Relaxed structures from a DFT study of Pt2Al (Pnma)

They can include metastable forms and reference structures, such as a clean host or a free molecule. Learned potentials proposed many of the starting structures, and made any amorphous part.

A crystal (Pt2Al), relaxed in rev-vdW-DF2:
{"group": "Pnma", "cell": {"a": 5.443, "b": 4.095, "c": 7.96}, "sites": [["Al", "4c", 0.1904, 0.25, 0.3966], ["Pt", "4c", 0.0436, 0.25, 0.7092], ["Pt", "4c", 0.16, 0.25, 0.0689]]}

A crystal (Pt2Al), relaxed in rev-vdW-DF2:
{"group": "Pmma", "cell": {"a": 16.437, "b": 3.94, "c": 5.488}, "sites": [["Al", "2d", 0, 0.5, 0.5], ["Al", "2e", 0.25, 0, 0.7035], ["Al", "4i", 0.0916, 0, 0.187], ["Pt", "2b", 0, 0.5, 0], ["Pt", "2e", 0.25, 0, 0.226], ["Pt", "4i", 0.0689, 0, 0.701], ["Pt", "4j", 0.1561, 0.5, 0.4453], ["Pt", "4j", 0.1677, 0.5, 0.941]]}
